Relaxed structures from a DFT study of hexafluoroacetylacetone (enol) adsorbed on bare α-Al2O3(0001)

They can include metastable forms and reference structures, such as a clean host or a free molecule. Learned potentials proposed many of the starting structures, and made any amorphous part.

A slab (Al56C5F6H2O86), relaxed in r2SCAN+rVV10 with the first 35 atoms held:
155
Lattice="12.5758 0 0 -6.2879 10.891 0 0 0 28" pbc="T T F"
Al 0.001 0 5
Al 8.085 1.556 5
Al 3.594 3.112 5
Al -0.897 4.668 5
Al 7.187 6.224 5
Al 2.696 7.78 5
Al -1.796 9.335 5
O 11.002 0.59 5.137
O 1.299 1.069 5.137
O 3.871 1.453 5.137
O 6.511 2.146 5.137
O 9.383 2.625 5.137
O -0.621 3.009 5.137
O 2.019 3.702 5.137
O 4.892 4.181 5.137
O 7.464 4.565 5.137
O -2.472 5.258 5.137
O 0.401 5.737 5.137
O 2.972 6.121 5.137
O 5.612 6.814 5.137
O -4.091 7.293 5.137
O -1.519 7.677 5.137
O 1.121 8.369 5.137
O 3.994 8.848 5.137
O 6.565 9.233 5.137
O -3.37 9.925 5.137
O -0.498 10.404 5.137
O 2.074 10.789 5.137
Al 5.391 1.038 6.002
Al 0.899 2.594 6.002
Al 8.984 4.149 6.002
Al 4.492 5.705 6.002
Al 0.001 7.261 6.002
Al -4.49 8.817 6.002
Al 3.594 10.373 6.002
Al 2.696 0.521 6.28
Al 10.78 2.076 6.286
Al 6.289 3.631 6.286
Al 1.797 5.188 6.286
Al -2.694 6.739 6.279
Al 5.388 8.297 6.28
Al 0.901 9.855 6.283
O 4.274 0.065 7.287
O 6.793 0.562 7.281
O 9.593 0.937 7.286
O -0.211 1.621 7.284
O 2.302 2.122 7.286
O 5.099 2.481 7.288
O 7.87 3.176 7.28
O 10.383 3.676 7.277
O 0.62 4.048 7.293
O 3.371 4.732 7.287
O 5.891 5.226 7.279
O 8.694 5.602 7.281
O -1.111 6.283 7.284
O 1.4 6.789 7.279
O 4.205 7.161 7.278
O 6.973 7.839 7.276
O -3.086 8.331 7.267
O -0.282 8.708 7.272
O 2.48 9.402 7.282
O 4.997 9.898 7.278
O -4.778 10.268 7.275
Al 0.001 0 8.163
Al 8.081 1.564 8.181
Al 3.594 3.119 8.169
Al -0.9 4.666 8.178
Al 7.18 6.215 8.175
Al 2.697 7.782 8.175
Al -1.783 9.321 8.153
Al 5.397 1.038 8.602
Al 0.897 2.61 8.617
Al 8.984 4.155 8.582
Al 4.487 5.714 8.607
Al 0.012 7.255 8.587
Al -4.502 8.788 8.556
Al 3.593 10.384 8.582
O 4.714 4.069 9.45
O -3.189 9.769 9.416
O 8.372 0.115 9.486
O 11.19 0.491 9.469
O 1.148 0.985 9.472
O 3.834 1.674 9.504
O 6.689 2.041 9.471
O 9.199 2.545 9.487
O -0.626 3.235 9.46
O 2.201 3.561 9.544
O 7.475 4.774 9.479
O -2.302 5.149 9.485
O 0.227 5.644 9.488
O 2.967 6.348 9.459
O 5.798 6.715 9.463
O 8.303 7.199 9.475
O -1.498 7.878 9.477
O 1.29 8.265 9.486
O 3.814 8.774 9.474
O 6.593 9.449 9.472
O -0.679 10.295 9.454
Al 2.722 0.417 10.297
Al 10.791 2.093 10.467
Al 6.286 3.639 10.473
Al 1.806 5.189 10.5
Al -2.693 6.746 10.476
Al 5.392 8.312 10.465
Al 0.897 9.87 10.482
Al 0.016 0.046 10.746
Al -1.772 9.335 10.735
Al 8.069 1.562 10.77
Al 3.625 3.175 10.751
Al -0.876 4.668 10.757
Al 7.177 6.232 10.756
Al 2.701 7.783 10.752
O 4.073 0.011 11.503
O 6.931 0.464 11.633
O 9.608 1.149 11.617
O -0.375 1.562 11.59
O 5.116 2.686 11.607
O 7.683 3.093 11.63
O -2.003 3.569 11.639
O 0.629 4.243 11.636
O 3.254 4.718 11.569
O 6.052 5.129 11.611
O 8.704 5.821 11.62
O -1.293 6.201 11.621
O 1.583 6.684 11.643
O 4.226 7.395 11.602
O 6.792 7.768 11.621
O -2.917 8.256 11.605
O -0.28 8.935 11.639
O 2.301 9.318 11.619
O 5.196 9.814 11.615
O -4.723 10.529 11.562
Al 8.99 4.16 11.729
Al -4.493 8.851 11.72
Al 3.608 10.38 11.743
Al 0.004 7.271 11.764
Al 5.362 1.033 11.956
Al 4.524 5.772 11.992
O 2.545 2.214 12.089
Al 0.742 2.654 12.251
C 2.645 2.35 13.536
H 4.462 3.6 13.649
F 4.727 1.046 13.833
O 1.321 2.403 13.947
C 3.436 3.545 13.981
F 4.694 5.92 13.958
F -3.479 10.828 13.97
C 3.312 1.112 14.214
C 2.898 4.529 14.706
H 1.229 3.777 14.933
F 2.978 6.874 14.937
C 3.694 5.773 14.985
O 1.67 4.618 15.219
F 3.37 1.29 15.52
F 4.396 5.756 16.105

A slab (Al56C5F6H2O86), relaxed in r2SCAN+rVV10 with the first 35 atoms held:
155
Lattice="12.5758 0 0 -6.2879 10.891 0 0 0 28" pbc="T T F"
Al 0.001 0 5
Al 8.085 1.556 5
Al 3.594 3.112 5
Al -0.897 4.668 5
Al 7.187 6.224 5
Al 2.696 7.78 5
Al -1.796 9.335 5
O 11.002 0.59 5.137
O 1.299 1.069 5.137
O 3.871 1.453 5.137
O 6.511 2.146 5.137
O 9.383 2.625 5.137
O -0.621 3.009 5.137
O 2.019 3.702 5.137
O 4.892 4.181 5.137
O 7.464 4.565 5.137
O -2.472 5.258 5.137
O 0.401 5.737 5.137
O 2.972 6.121 5.137
O 5.612 6.814 5.137
O -4.091 7.293 5.137
O -1.519 7.677 5.137
O 1.121 8.369 5.137
O 3.994 8.848 5.137
O 6.565 9.233 5.137
O -3.37 9.925 5.137
O -0.498 10.404 5.137
O 2.074 10.789 5.137
Al 5.391 1.038 6.002
Al 0.899 2.594 6.002
Al 8.984 4.149 6.002
Al 4.492 5.705 6.002
Al 0.001 7.261 6.002
Al -4.49 8.817 6.002
Al 3.594 10.373 6.002
Al 2.701 0.519 6.284
Al 10.784 2.083 6.281
Al 6.285 3.635 6.283
Al 1.798 5.185 6.289
Al -2.695 6.741 6.285
Al 5.392 8.29 6.285
Al 0.892 9.852 6.282
O 4.286 0.059 7.28
O 6.816 0.549 7.292
O 9.585 0.927 7.28
O -0.231 1.601 7.305
O 2.292 2.115 7.285
O 5.107 2.483 7.276
O 7.872 3.182 7.265
O 10.386 3.665 7.282
O 0.604 4.037 7.287
O 3.374 4.732 7.287
O 5.882 5.237 7.269
O 8.699 5.604 7.272
O -1.11 6.286 7.278
O 1.396 6.778 7.279
O 4.193 7.179 7.3
O 6.97 7.849 7.269
O -3.084 8.343 7.276
O -0.282 8.71 7.276
O 2.484 9.393 7.294
O 4.997 9.909 7.292
O -4.769 10.271 7.277
Al 8.082 1.598 8.148
Al 3.6 3.109 8.181
Al -0.903 4.676 8.185
Al 7.182 6.224 8.162
Al 2.663 7.756 8.201
Al -1.787 9.329 8.176
Al -6.25 10.873 8.189
Al 3.592 10.373 8.481
Al 5.384 1.023 8.607
Al 0.899 2.599 8.59
Al 8.982 4.164 8.617
Al 4.494 5.706 8.618
Al -0.006 7.249 8.594
Al -4.482 8.81 8.585
O 6.708 2.022 9.438
O 7.446 4.774 9.426
O 1.079 0.976 9.494
O 3.866 1.661 9.463
O 9.198 2.496 9.458
O -0.62 3.212 9.489
O 2.186 3.589 9.492
O 4.71 4.067 9.469
O -2.274 5.145 9.453
O 0.216 5.637 9.493
O 2.975 6.35 9.483
O 5.795 6.717 9.463
O 8.303 7.202 9.451
O -1.509 7.878 9.481
O 1.286 8.238 9.485
O 6.583 9.45 9.47
O -3.196 9.816 9.471
O -0.667 10.287 9.47
O 8.472 0.055 9.591
O 11.062 0.447 9.58
O 3.814 8.839 9.558
Al 2.709 0.52 10.479
Al 10.776 2.15 10.462
Al 6.298 3.637 10.473
Al 1.799 5.171 10.499
Al -2.705 6.726 10.465
Al 5.423 8.257 10.529
Al 0.878 9.825 10.533
Al 8.016 1.597 10.722
Al 7.202 6.198 10.724
Al 3.618 3.109 10.767
Al -0.944 4.666 10.791
Al 2.691 7.725 10.828
Al -1.8 9.339 10.752
Al 6.289 10.876 10.808
Al 3.595 10.271 11.038
O 8.723 5.782 11.526
O 6.945 0.47 11.602
O 9.585 1.074 11.638
O -0.43 1.538 11.627
O 2.473 2.003 11.627
O 5.132 2.66 11.624
O 7.718 3.103 11.579
O 10.468 3.564 11.646
O 0.598 4.24 11.634
O 3.222 4.636 11.635
O 6.082 5.105 11.6
O -1.314 6.189 11.642
O 4.233 7.294 11.635
O 6.815 7.723 11.624
O -2.911 8.225 11.617
O 2.296 9.287 11.606
O 5.149 9.763 11.597
O -4.76 10.471 11.641
O -2.193 10.866 11.598
O 1.555 6.64 11.663
O -0.296 8.914 11.654
Al 0.894 2.586 11.76
Al -0.015 7.252 11.775
Al -4.48 8.809 11.776
Al 5.377 1.013 12.003
Al 4.529 5.662 12.03
Al 8.924 4.203 12.165
H 9.596 1.273 12.591
F 5.464 0.612 13.913
O 8.322 4.578 13.873
F 4.963 5.382 13.988
O 8.66 1.766 14.111
C 7.176 4.275 14.321
F 6.749 6.628 14.316
C 7.483 1.862 14.428
F 1.02 10.352 14.351
C 6.692 3.027 14.614
C 6.702 0.552 14.699
C 6.253 5.473 14.658
H 5.678 2.926 14.975
F 6.253 0.454 15.94
F 5.904 5.489 15.937

A slab (Al56C5F6H2O86), relaxed in r2SCAN+rVV10 with the first 35 atoms held:
155
Lattice="12.5758 0 0 -6.2879 10.891 0 0 0 28" pbc="T T F"
Al 0.001 0 5
Al 8.085 1.556 5
Al 3.594 3.112 5
Al -0.897 4.668 5
Al 7.187 6.224 5
Al 2.696 7.78 5
Al -1.796 9.335 5
O 11.002 0.59 5.137
O 1.299 1.069 5.137
O 3.871 1.453 5.137
O 6.511 2.146 5.137
O 9.383 2.625 5.137
O -0.621 3.009 5.137
O 2.019 3.702 5.137
O 4.892 4.181 5.137
O 7.464 4.565 5.137
O -2.472 5.258 5.137
O 0.401 5.737 5.137
O 2.972 6.121 5.137
O 5.612 6.814 5.137
O -4.091 7.293 5.137
O -1.519 7.677 5.137
O 1.121 8.369 5.137
O 3.994 8.848 5.137
O 6.565 9.233 5.137
O -3.37 9.925 5.137
O -0.498 10.404 5.137
O 2.074 10.789 5.137
Al 5.391 1.038 6.002
Al 0.899 2.594 6.002
Al 8.984 4.149 6.002
Al 4.492 5.705 6.002
Al 0.001 7.261 6.002
Al -4.49 8.817 6.002
Al 3.594 10.373 6.002
Al 2.696 0.51 6.274
Al 10.772 2.078 6.287
Al 6.302 3.633 6.28
Al 1.795 5.193 6.291
Al -2.696 6.74 6.281
Al 5.388 8.298 6.284
Al 0.901 9.857 6.286
O -3.091 8.323 7.244
O 4.278 0.077 7.27
O 6.798 0.565 7.28
O 9.589 0.94 7.285
O -0.214 1.623 7.275
O 2.305 2.148 7.299
O 5.129 2.482 7.271
O 7.873 3.179 7.276
O 10.395 3.676 7.29
O 0.625 4.048 7.318
O 3.348 4.71 7.317
O 5.874 5.224 7.292
O 8.69 5.594 7.277
O -1.107 6.283 7.28
O 1.406 6.786 7.288
O 4.191 7.151 7.291
O 6.961 7.832 7.276
O -0.28 8.706 7.263
O 2.475 9.405 7.289
O 4.978 9.895 7.265
O -4.791 10.278 7.259
Al 3.669 3.081 8.128
Al -1.792 9.315 8.127
Al 8.085 1.573 8.191
Al -0.906 4.691 8.203
Al 7.18 6.209 8.192
Al 2.687 7.795 8.194
Al 6.263 10.872 8.153
Al 0.865 2.595 8.546
Al 5.418 1.016 8.611
Al 8.979 4.16 8.597
Al 4.473 5.734 8.61
Al 0.01 7.27 8.598
Al -4.524 8.78 8.583
Al 3.577 10.388 8.602
O -3.174 9.763 9.328
O 1.141 1.013 9.439
O 8.287 7.175 9.446
O 6.546 9.468 9.421
O -0.667 10.279 9.423
O 8.352 0.128 9.502
O 11.173 0.502 9.459
O 3.823 1.699 9.461
O 6.681 2.055 9.468
O 9.189 2.545 9.487
O -0.6 3.232 9.505
O 4.647 4.081 9.461
O 7.458 4.774 9.482
O -2.301 5.164 9.486
O 0.22 5.663 9.501
O 2.96 6.335 9.509
O 5.776 6.723 9.501
O -1.506 7.878 9.457
O 1.294 8.278 9.494
O 3.808 8.772 9.492
O 2.011 3.433 9.838
Al 2.718 0.367 10.218
Al 10.762 2.095 10.492
Al 6.301 3.647 10.486
Al -2.73 6.791 10.486
Al 5.433 8.35 10.508
Al 0.869 9.894 10.5
Al 1.758 5.271 10.592
Al 0.012 0.035 10.729
Al -1.796 9.316 10.695
Al 8.039 1.564 10.794
Al 3.646 3.172 10.779
Al -0.936 4.728 10.8
Al 7.19 6.308 10.792
Al 2.703 7.838 10.775
O 4.078 0.005 11.389
Al 0.932 2.731 11.36
O -4.711 10.512 11.423
O -0.334 1.596 11.538
O 9.59 1.165 11.64
O 5.12 2.695 11.597
O 7.67 3.102 11.642
O -2.044 3.586 11.626
O 3.218 4.704 11.627
O 6.061 5.155 11.622
O 8.697 5.833 11.634
O -1.328 6.256 11.639
O 6.864 7.864 11.628
O -2.957 8.283 11.558
O -0.303 8.957 11.636
O 2.289 9.362 11.641
O 5.186 9.849 11.63
O 6.864 0.493 11.654
O 0.564 4.358 11.704
O 1.573 6.756 11.68
O 4.228 7.427 11.652
Al 8.962 4.176 11.791
Al 4.508 5.775 11.848
Al -0.021 7.304 11.83
Al 3.604 10.406 11.828
Al 5.275 1.047 12.028
O 2.508 2.175 12.104
Al -4.434 8.953 12.158
C 2.747 1.796 13.467
H 3.658 0.088 13.602
O 3.967 1.026 13.606
O -4.085 9.678 13.808
F 4.181 3.668 14.032
C 1.579 1.087 14.082
F 2.032 3.94 14.215
C -4.882 10.654 14.219
C 3.025 3.061 14.339
F 6 9.021 14.416
H 0.809 1.74 14.472
F 11.736 0.154 14.959
C 6.461 10.157 14.965
F 3.11 2.7 15.625
F 6.751 9.888 16.25

A slab (Al56C5F6H2O86), relaxed in r2SCAN+rVV10 with the first 35 atoms held:
155
Lattice="12.5758 0 0 -6.2879 10.891 0 0 0 28" pbc="T T F"
Al 0.001 0 5
Al 8.085 1.556 5
Al 3.594 3.112 5
Al -0.897 4.668 5
Al 7.187 6.224 5
Al 2.696 7.78 5
Al -1.796 9.335 5
O 11.002 0.59 5.137
O 1.299 1.069 5.137
O 3.871 1.453 5.137
O 6.511 2.146 5.137
O 9.383 2.625 5.137
O -0.621 3.009 5.137
O 2.019 3.702 5.137
O 4.892 4.181 5.137
O 7.464 4.565 5.137
O -2.472 5.258 5.137
O 0.401 5.737 5.137
O 2.972 6.121 5.137
O 5.612 6.814 5.137
O -4.091 7.293 5.137
O -1.519 7.677 5.137
O 1.121 8.369 5.137
O 3.994 8.848 5.137
O 6.565 9.233 5.137
O -3.37 9.925 5.137
O -0.498 10.404 5.137
O 2.074 10.789 5.137
Al 5.391 1.038 6.002
Al 0.899 2.594 6.002
Al 8.984 4.149 6.002
Al 4.492 5.705 6.002
Al 0.001 7.261 6.002
Al -4.49 8.817 6.002
Al 3.594 10.373 6.002
Al 2.697 0.518 6.279
Al 10.78 2.075 6.287
Al 6.291 3.63 6.282
Al 1.795 5.188 6.283
Al -2.693 6.741 6.282
Al 5.39 8.299 6.284
Al 0.899 9.856 6.286
O 4.277 0.06 7.277
O 6.796 0.561 7.282
O 9.593 0.935 7.292
O -0.217 1.619 7.283
O 2.294 2.118 7.27
O 5.106 2.492 7.273
O 7.873 3.178 7.28
O 10.383 3.675 7.278
O 0.614 4.047 7.287
O 3.376 4.734 7.277
O 5.892 5.232 7.28
O 8.696 5.603 7.282
O -1.111 6.283 7.283
O 1.406 6.785 7.287
O 4.202 7.16 7.287
O 6.97 7.838 7.282
O -3.088 8.334 7.274
O -0.282 8.706 7.276
O 2.48 9.401 7.288
O 4.994 9.897 7.287
O -4.781 10.265 7.276
Al 3.59 3.109 8.137
Al 0.001 0.001 8.174
Al 8.083 1.566 8.187
Al -0.901 4.665 8.178
Al 7.188 6.217 8.179
Al 2.693 7.786 8.184
Al -1.785 9.327 8.162
Al 5.402 1.035 8.604
Al 0.889 2.603 8.607
Al 8.986 4.149 8.585
Al 4.492 5.715 8.578
Al 0.006 7.257 8.587
Al -4.499 8.801 8.567
Al 3.59 10.383 8.592
O 3.853 1.674 9.431
O -3.196 9.792 9.438
O 8.368 0.109 9.502
O 11.182 0.487 9.493
O 1.124 0.971 9.459
O 6.7 2.042 9.459
O 9.201 2.542 9.494
O -0.626 3.226 9.466
O 2.207 3.576 9.489
O 4.714 4.096 9.457
O 7.476 4.775 9.479
O -2.301 5.147 9.485
O 0.223 5.639 9.483
O 2.99 6.321 9.495
O 5.783 6.706 9.483
O 8.3 7.2 9.479
O -1.501 7.88 9.48
O 1.292 8.256 9.494
O 3.808 8.764 9.488
O 6.587 9.444 9.485
O -0.681 10.291 9.455
Al 2.711 0.474 10.327
Al 10.789 2.087 10.488
Al 6.294 3.617 10.467
Al 1.791 5.169 10.486
Al -2.687 6.747 10.477
Al 5.393 8.313 10.481
Al 0.878 9.881 10.501
Al 3.631 3.135 10.678
Al -1.782 9.359 10.748
Al 0.015 0.037 10.766
Al 8.055 1.554 10.783
Al -0.883 4.658 10.757
Al 7.185 6.226 10.762
Al 2.686 7.789 10.768
O 4.087 0.027 11.532
O 6.901 0.475 11.649
O 9.599 1.15 11.634
O -0.364 1.556 11.639
O 2.447 2.004 11.632
O 5.107 2.675 11.56
O 7.68 3.092 11.632
O -2.006 3.565 11.643
O 0.635 4.227 11.615
O 3.201 4.607 11.636
O 6.057 5.114 11.615
O 8.708 5.816 11.624
O -1.291 6.189 11.622
O 1.576 6.665 11.634
O 4.212 7.375 11.631
O 6.79 7.758 11.624
O -2.911 8.249 11.609
O -0.285 8.929 11.641
O 2.289 9.318 11.635
O 5.182 9.805 11.627
O -4.734 10.504 11.601
Al 8.989 4.155 11.741
Al 4.484 5.712 11.731
Al -4.489 8.833 11.731
Al 0.001 7.266 11.753
Al 3.597 10.381 11.753
Al 5.347 1.056 12.105
Al 0.827 2.64 12.192
H 2.856 1.561 12.397
O 4.385 1.446 13.754
O 1.474 2.595 13.911
F 6.823 2.014 14.352
C 4.501 2.461 14.487
C 2.169 3.417 14.577
F 0.199 4.754 14.602
F 6.247 4.08 14.677
F 2.092 5.795 14.75
C 5.934 2.809 14.95
C 3.51 3.339 14.94
C 1.432 4.679 15.087
H 3.863 4.144 15.572
F 6.041 2.634 16.278
F 1.355 4.642 16.431

A slab (Al56C5F6H2O86), relaxed in r2SCAN+rVV10 with the first 35 atoms held:
155
Lattice="12.5758 0 0 -6.2879 10.891 0 0 0 28" pbc="T T F"
Al 0.001 0 5
Al 8.085 1.556 5
Al 3.594 3.112 5
Al -0.897 4.668 5
Al 7.187 6.224 5
Al 2.696 7.78 5
Al -1.796 9.335 5
O 11.002 0.59 5.137
O 1.299 1.069 5.137
O 3.871 1.453 5.137
O 6.511 2.146 5.137
O 9.383 2.625 5.137
O -0.621 3.009 5.137
O 2.019 3.702 5.137
O 4.892 4.181 5.137
O 7.464 4.565 5.137
O -2.472 5.258 5.137
O 0.401 5.737 5.137
O 2.972 6.121 5.137
O 5.612 6.814 5.137
O -4.091 7.293 5.137
O -1.519 7.677 5.137
O 1.121 8.369 5.137
O 3.994 8.848 5.137
O 6.565 9.233 5.137
O -3.37 9.925 5.137
O -0.498 10.404 5.137
O 2.074 10.789 5.137
Al 5.391 1.038 6.002
Al 0.899 2.594 6.002
Al 8.984 4.149 6.002
Al 4.492 5.705 6.002
Al 0.001 7.261 6.002
Al -4.49 8.817 6.002
Al 3.594 10.373 6.002
Al 2.701 0.523 6.283
Al 10.779 2.078 6.284
Al 6.285 3.627 6.285
Al 1.799 5.187 6.286
Al -2.687 6.738 6.286
Al 5.381 8.299 6.278
Al 0.901 9.852 6.286
O 4.265 0.039 7.304
O 6.786 0.56 7.282
O 9.598 0.94 7.282
O -0.216 1.628 7.274
O 2.302 2.109 7.273
O 5.1 2.474 7.273
O 7.869 3.186 7.286
O 10.382 3.688 7.287
O 0.61 4.044 7.276
O 3.38 4.725 7.273
O 5.891 5.221 7.276
O 8.689 5.627 7.312
O -1.117 6.288 7.281
O 1.399 6.786 7.271
O 4.216 7.157 7.271
O 6.982 7.834 7.284
O -3.093 8.341 7.293
O -0.282 8.713 7.281
O 2.488 9.402 7.269
O 5.016 9.897 7.289
O -4.788 10.265 7.285
Al -0.004 0.038 8.182
Al 8.081 1.561 8.177
Al 3.598 3.106 8.169
Al -0.888 4.678 8.183
Al 7.148 6.205 8.173
Al 2.697 7.777 8.161
Al -1.767 9.311 8.203
Al -4.496 8.816 8.482
Al 5.39 1.028 8.595
Al 0.902 2.601 8.583
Al 8.994 4.164 8.597
Al 4.48 5.693 8.616
Al 0.019 7.26 8.616
Al 3.589 10.381 8.597
O 4.725 4.058 9.443
O 2.969 6.343 9.428
O 3.813 8.748 9.433
O 8.363 0.114 9.46
O 11.204 0.465 9.468
O 1.109 0.979 9.469
O 3.88 1.644 9.483
O 6.679 2.036 9.487
O 9.202 2.544 9.475
O -0.611 3.216 9.48
O 2.198 3.58 9.454
O 7.475 4.801 9.491
O -2.297 5.167 9.508
O 0.223 5.628 9.465
O 5.818 6.71 9.463
O -1.498 7.89 9.477
O 1.318 8.271 9.467
O 6.636 9.376 9.539
O -0.69 10.294 9.499
O 8.284 7.322 9.625
O -3.28 9.763 9.552
Al 5.313 8.289 10.409
Al 2.698 0.543 10.519
Al 10.784 2.074 10.475
Al 6.259 3.644 10.505
Al 1.828 5.195 10.453
Al 0.942 9.835 10.494
Al -2.631 6.745 10.564
Al 8.09 1.554 10.748
Al 3.604 3.128 10.742
Al 2.716 7.77 10.742
Al -0.002 0.002 10.791
Al -0.869 4.683 10.768
Al 7.159 6.166 10.782
Al -1.717 9.305 10.829
Al -4.389 8.853 11.047
O 3.221 4.653 11.527
O 6.983 0.441 11.632
O 9.613 1.137 11.587
O -0.398 1.525 11.644
O 2.485 2.018 11.629
O 5.112 2.698 11.633
O 7.685 3.089 11.618
O -2 3.567 11.63
O 0.646 4.253 11.617
O 8.701 5.798 11.643
O 1.612 6.664 11.606
O 4.255 7.321 11.562
O 6.837 7.793 11.645
O -2.89 8.228 11.626
O 2.354 9.309 11.619
O 5.149 9.757 11.595
O -4.759 10.452 11.583
O -2.167 10.855 11.623
O 6.003 5.148 11.662
O -1.228 6.202 11.669
O -0.207 8.877 11.664
Al 5.408 1.042 11.762
Al 0.907 2.596 11.762
Al 8.997 4.14 11.779
Al 3.612 10.399 11.979
Al 0.075 7.24 12.053
Al 4.425 5.698 12.159
H 6.523 7.859 12.573
O 3.755 5.78 13.882
F 3.898 10.675 13.897
F 0.59 7.166 14.006
O 5.711 7.817 14.096
F 1.259 5.091 14.327
C 3.02 6.71 14.324
C 4.716 8.453 14.418
F 6.049 10.453 14.354
C 3.383 8.004 14.606
C 1.564 6.31 14.668
C 4.894 9.966 14.691
H 2.635 8.697 14.965
F 1.284 6.506 15.949
F 4.591 10.316 15.931

A slab (Al56C5F6H2O86), relaxed in r2SCAN+rVV10 with the first 35 atoms held:
155
Lattice="12.5758 0 0 -6.2879 10.891 0 0 0 28" pbc="T T F"
Al 0.001 0 5
Al 8.085 1.556 5
Al 3.594 3.112 5
Al -0.897 4.668 5
Al 7.187 6.224 5
Al 2.696 7.78 5
Al -1.796 9.335 5
O 11.002 0.59 5.137
O 1.299 1.069 5.137
O 3.871 1.453 5.137
O 6.511 2.146 5.137
O 9.383 2.625 5.137
O -0.621 3.009 5.137
O 2.019 3.702 5.137
O 4.892 4.181 5.137
O 7.464 4.565 5.137
O -2.472 5.258 5.137
O 0.401 5.737 5.137
O 2.972 6.121 5.137
O 5.612 6.814 5.137
O -4.091 7.293 5.137
O -1.519 7.677 5.137
O 1.121 8.369 5.137
O 3.994 8.848 5.137
O 6.565 9.233 5.137
O -3.37 9.925 5.137
O -0.498 10.404 5.137
O 2.074 10.789 5.137
Al 5.391 1.038 6.002
Al 0.899 2.594 6.002
Al 8.984 4.149 6.002
Al 4.492 5.705 6.002
Al 0.001 7.261 6.002
Al -4.49 8.817 6.002
Al 3.594 10.373 6.002
Al 2.697 0.518 6.279
Al 10.78 2.075 6.287
Al 6.291 3.63 6.282
Al 1.795 5.188 6.283
Al -2.693 6.741 6.282
Al 5.389 8.299 6.284
Al 0.899 9.856 6.286
O 4.277 0.06 7.277
O 6.796 0.562 7.282
O 9.593 0.935 7.292
O -0.217 1.619 7.283
O 2.294 2.118 7.27
O 5.105 2.492 7.273
O 7.873 3.178 7.28
O 10.383 3.675 7.278
O 0.614 4.047 7.287
O 3.376 4.734 7.277
O 5.892 5.232 7.28
O 8.696 5.603 7.282
O -1.111 6.283 7.283
O 1.406 6.785 7.287
O 4.202 7.16 7.286
O 6.97 7.838 7.282
O -3.088 8.334 7.274
O -0.282 8.706 7.276
O 2.48 9.401 7.288
O 4.994 9.897 7.287
O -4.781 10.265 7.276
Al 3.59 3.11 8.137
Al 0.001 0.001 8.174
Al 8.083 1.566 8.187
Al -0.901 4.665 8.177
Al 7.188 6.217 8.179
Al 2.693 7.786 8.184
Al -1.785 9.327 8.162
Al 5.402 1.035 8.604
Al 0.889 2.603 8.607
Al 8.986 4.149 8.585
Al 4.492 5.715 8.578
Al 0.006 7.257 8.587
Al -4.499 8.801 8.567
Al 3.59 10.384 8.592
O 3.852 1.674 9.431
O -3.196 9.793 9.438
O 8.368 0.109 9.502
O 11.182 0.487 9.492
O 1.124 0.971 9.458
O 6.7 2.042 9.459
O 9.201 2.542 9.493
O -0.627 3.226 9.466
O 2.207 3.577 9.489
O 4.714 4.096 9.457
O 7.475 4.775 9.479
O -2.302 5.147 9.484
O 0.223 5.64 9.483
O 2.99 6.321 9.495
O 5.783 6.706 9.483
O 8.299 7.2 9.479
O -1.501 7.88 9.48
O 1.292 8.256 9.494
O 3.808 8.764 9.488
O 6.586 9.444 9.484
O -0.681 10.291 9.455
Al 2.71 0.474 10.327
Al 10.788 2.087 10.488
Al 6.294 3.618 10.467
Al 1.791 5.169 10.486
Al -2.688 6.747 10.477
Al 5.392 8.313 10.481
Al 0.878 9.881 10.501
Al 3.631 3.135 10.678
Al -1.782 9.36 10.748
Al 0.014 0.038 10.766
Al 8.054 1.554 10.783
Al -0.883 4.659 10.756
Al 7.185 6.226 10.762
Al 2.686 7.789 10.768
O 4.086 0.027 11.533
O 6.901 0.475 11.649
O 9.599 1.15 11.633
O -0.364 1.556 11.639
O 2.446 2.005 11.633
O 5.106 2.675 11.559
O 7.68 3.093 11.632
O -2.006 3.566 11.643
O 0.634 4.227 11.614
O 3.2 4.607 11.636
O 6.057 5.114 11.615
O 8.708 5.816 11.624
O -1.291 6.189 11.622
O 1.576 6.665 11.634
O 4.212 7.376 11.631
O 6.789 7.758 11.624
O -2.911 8.25 11.609
O -0.285 8.929 11.641
O 2.289 9.318 11.635
O 5.181 9.805 11.627
O -4.734 10.505 11.601
Al 8.989 4.155 11.741
Al 4.483 5.713 11.73
Al -4.49 8.833 11.731
Al 0 7.267 11.753
Al 3.597 10.381 11.753
Al 5.346 1.057 12.105
Al 0.826 2.641 12.192
H 2.855 1.559 12.397
O 4.384 1.449 13.755
O 1.47 2.597 13.912
F 6.821 2.023 14.353
C 4.498 2.466 14.485
C 2.164 3.421 14.575
F 0.197 4.762 14.591
F 6.242 4.088 14.676
F 2.092 5.797 14.768
C 5.931 2.817 14.949
C 3.506 3.345 14.936
C 1.426 4.68 15.089
H 3.858 4.151 15.566
F 6.035 2.643 16.278
F 1.335 4.63 16.431
